Relaxed structures: R-3c LaCuO3(10-14) on Pm-3m PrHg(110)

1 cell of LaCuO3(10-14) on 2 of PrHg(110), with [1-210] along [1-10]; the film is strained by −0.5% and −1.1% in the plane and +0.8% along its normal. The learned potential PET-MAD placed the film on the substrate, for up to three pairs of terminations. DFT then relaxed up to 6 Å on each side of the interface, with the rest of the substrate held and the rest of the film rigid, and the same atoms of each slab alone.

The interface (10 Cu, 10 Hg, 10 La, 30 O and 10 Pr atoms), relaxed in r2SCAN+rVV10:
70
Lattice="0 5.4096 0 -7.6502 0 0 0 0 40.32" pbc="T T F"
Pr -3.828 5.393 6.78
Pr -0.003 5.393 6.78
Hg -5.741 2.689 6.97
Hg -1.915 2.689 6.97
Hg -5.73 0.001 9.455
Hg -1.905 0.001 9.455
Pr -7.648 2.701 9.695
Pr -3.823 2.701 9.695
Pr -3.825 0 12.411
Pr 0 0 12.411
Hg -5.738 2.705 12.411
Hg -1.913 2.705 12.411
Pr -3.823 2.658 15.174
Pr 0 2.66 15.178
Hg -5.738 5.372 15.169
Hg -1.912 5.373 15.169
Hg -5.737 2.221 17.651
Hg -1.907 2.223 17.652
Pr -3.813 4.936 18.474
Pr -0.002 4.943 18.485
O -5.727 0.294 19.387
O -1.912 0.33 19.401
O -3.803 3.539 20.203
O -0.012 3.547 20.214
Cu -7.644 2.027 21.242
Cu -3.813 2.027 21.248
La -5.727 4.526 21.638
La -1.903 4.577 21.669
O -7.579 0.501 22.208
O -3.891 0.521 22.253
O -3.666 3.184 22.948
O -0.099 3.172 22.988
O -5.714 4.498 24.167
Cu -7.627 4.679 24.195
Cu -3.795 4.656 24.201
O -1.888 4.926 24.198
La -5.671 2.013 24.435
La -1.854 1.995 24.448
O -7.458 0.734 25.414
O -3.977 0.602 25.559
O -3.66 3.266 25.623
O -0.119 3.387 25.739
O -1.892 1.728 27.005
Cu -7.634 1.981 27.003
Cu -3.808 1.98 27.003
O -5.726 2.227 27
La -5.723 4.69 27.002
La -1.898 4.678 27.003
O -7.473 0.498 28.238
O -3.658 3.458 28.237
O -0.172 3.237 28.4
O -4.033 0.76 28.522
La -1.946 1.973 29.71
O -5.757 4.478 29.748
Cu -3.844 4.707 29.709
Cu -0.021 4.685 29.689
O -1.927 4.934 29.685
La -5.789 1.941 29.782
O -3.709 3.234 30.818
O -0.181 3.321 30.916
O -7.543 0.638 31.228
O -3.992 0.542 31.352
O -1.944 1.715 32.433
O -5.771 2.076 32.373
La -5.782 4.538 32.422
La -1.956 4.592 32.364
Cu -3.849 2.043 32.488
Cu -0.046 2.064 32.486
O -3.82 3.663 33.426
O -0.086 3.666 33.47

The strained slab of R-3c LaCuO3(10-14) alone (10 Cu, 10 La and 30 O atoms), relaxed in r2SCAN+rVV10:
50
Lattice="0 5.4096 0 -7.6502 0 0 0 0 26.88" pbc="T T F"
O -3.705 3.576 6.948
O -7.637 3.579 6.983
Cu -7.598 1.999 7.922
Cu -3.749 2.012 7.921
O -1.85 1.698 8.049
La -5.667 4.486 8.001
O -5.675 2.042 8.07
La -1.845 4.539 8.084
O -7.472 0.507 9.05
O -3.881 0.562 9.125
O -3.605 3.261 9.533
O -0.097 3.203 9.61
La -5.658 1.886 10.636
O -5.687 4.412 10.647
La -1.853 1.912 10.737
Cu -7.599 4.646 10.735
Cu -3.774 4.628 10.738
O -1.865 4.867 10.773
O -7.402 0.683 11.92
O -3.997 0.523 12.09
O -3.628 3.218 12.087
O -0.119 3.372 12.235
O -1.886 1.672 13.439
Cu -7.629 1.925 13.437
Cu -3.803 1.925 13.436
O -5.72 2.172 13.434
La -5.717 4.635 13.436
La -1.892 4.623 13.437
O -7.467 0.443 14.671
O -3.652 3.402 14.671
O -0.166 3.181 14.834
O -4.027 0.704 14.956
La -1.94 1.918 16.144
Cu -0.015 4.63 16.122
Cu -3.838 4.652 16.142
O -1.922 4.879 16.119
La -5.783 1.886 16.216
O -5.752 4.422 16.182
O -3.704 3.178 17.252
O -0.175 3.266 17.35
O -7.537 0.583 17.662
O -3.986 0.486 17.785
O -5.766 2.021 18.807
La -1.95 4.537 18.797
O -1.938 1.66 18.867
Cu -3.844 1.988 18.922
Cu -0.04 2.008 18.92
La -5.776 4.482 18.856
O -3.814 3.607 19.86
O -0.081 3.61 19.904

The interface (10 Cu, 10 Hg, 10 La, 30 O and 10 Pr atoms), relaxed in r2SCAN+rVV10:
70
Lattice="0 5.4096 0 -7.6502 0 0 0 0 40.32" pbc="T T F"
Pr -3.828 5.393 7.021
Pr -0.003 5.393 7.021
Hg -5.741 2.689 7.211
Hg -1.915 2.689 7.211
Hg -5.73 0.001 9.696
Hg -1.905 0.001 9.696
Pr -7.648 2.701 9.936
Pr -3.823 2.701 9.936
Pr -3.825 0 12.652
Pr 0 0 12.652
Hg -5.738 2.705 12.652
Hg -1.913 2.705 12.652
Pr -3.832 2.663 15.424
Pr -0.01 2.695 15.416
Hg -5.748 0.068 15.498
Hg -1.915 0.067 15.517
Hg -5.827 2.441 17.874
Hg -1.836 2.442 17.876
Pr -3.832 5.086 18.603
Pr -0.01 5.126 18.683
O -5.688 0.6 19.674
O -1.981 0.588 19.708
O -3.836 3.993 20.649
O -0.001 4.503 20.924
Cu -1.938 4.351 21.037
Cu -5.721 4.354 21.05
La -7.635 1.611 21.608
La -3.821 1.69 21.595
O -1.814 2.923 22.351
O -5.853 2.989 22.456
O -5.544 0.306 22.624
O -2.113 0.244 22.71
O -0.008 1.44 23.975
Cu -5.729 1.657 24.024
Cu -1.922 1.683 24.018
O -3.824 1.949 24.051
La -7.583 4.361 24.162
La -3.775 4.424 24.205
O -1.72 3.147 25.228
O -5.589 0.22 25.348
O -5.948 2.964 25.419
O -2.093 0.409 25.534
La -3.849 1.664 26.792
La -0.023 1.676 26.791
O -3.843 4.123 26.794
Cu -5.759 4.376 26.792
Cu -1.935 4.376 26.792
O -0.026 4.622 26.789
O -5.608 0.443 28.026
O -1.773 2.893 28.027
O -2.135 0.187 28.324
O -5.959 3.154 28.32
O -0.067 1.448 29.532
Cu -5.803 1.685 29.507
Cu -1.977 1.655 29.508
O -3.893 1.895 29.53
La -3.888 4.382 29.542
La -0.061 4.367 29.542
O -5.684 0.215 30.607
O -1.855 3.126 30.611
O -2.166 0.385 31.188
O -5.992 2.956 31.188
La -0.155 1.645 32.214
La -3.982 1.694 32.214
O -3.966 4.198 32.21
O -0.142 4.56 32.215
Cu -2.053 4.244 32.286
Cu -5.878 4.505 32.288
O -5.823 0.697 33.242
O -2 2.642 33.242

The strained slab of R-3c LaCuO3(10-14) alone (10 Cu, 10 La and 30 O atoms), relaxed in r2SCAN+rVV10:
50
Lattice="0 5.4096 0 -7.6502 0 0 0 0 25.92" pbc="T T F"
O -1.863 0.639 6.513
O -5.688 2.655 6.513
La -7.542 1.624 7.549
La -3.717 1.671 7.549
Cu -5.644 4.232 7.466
Cu -1.819 4.473 7.466
O -3.734 4.202 7.583
O -7.559 4.503 7.582
O -5.551 0.377 8.571
O -1.725 2.918 8.57
O -1.97 0.189 9.153
O -5.797 3.107 9.152
O -7.614 1.463 10.231
O -3.79 1.834 10.228
La -3.79 4.348 10.207
La -7.615 4.359 10.207
Cu -5.703 1.63 10.253
Cu -1.878 1.667 10.252
O -5.569 0.143 11.422
O -1.748 3.156 11.42
O -2.05 0.456 11.779
O -5.872 2.844 11.779
La -3.843 1.643 12.947
La -0.018 1.655 12.946
O -3.837 4.102 12.949
Cu -5.753 4.355 12.947
Cu -1.929 4.355 12.947
O -0.021 4.601 12.944
O -5.603 0.422 14.181
O -1.768 2.873 14.182
O -2.129 0.167 14.479
O -5.954 3.133 14.475
O -0.062 1.427 15.687
Cu -1.972 1.634 15.663
Cu -5.798 1.665 15.662
O -3.887 1.874 15.685
La -0.056 4.346 15.697
La -3.882 4.361 15.697
O -5.679 0.194 16.762
O -1.85 3.105 16.766
O -2.161 0.364 17.343
O -5.987 2.936 17.343
La -0.15 1.624 18.369
La -3.976 1.673 18.369
O -3.961 4.177 18.365
Cu -2.047 4.224 18.442
Cu -5.872 4.484 18.443
O -0.137 4.539 18.37
O -5.818 0.676 19.398
O -1.995 2.621 19.397
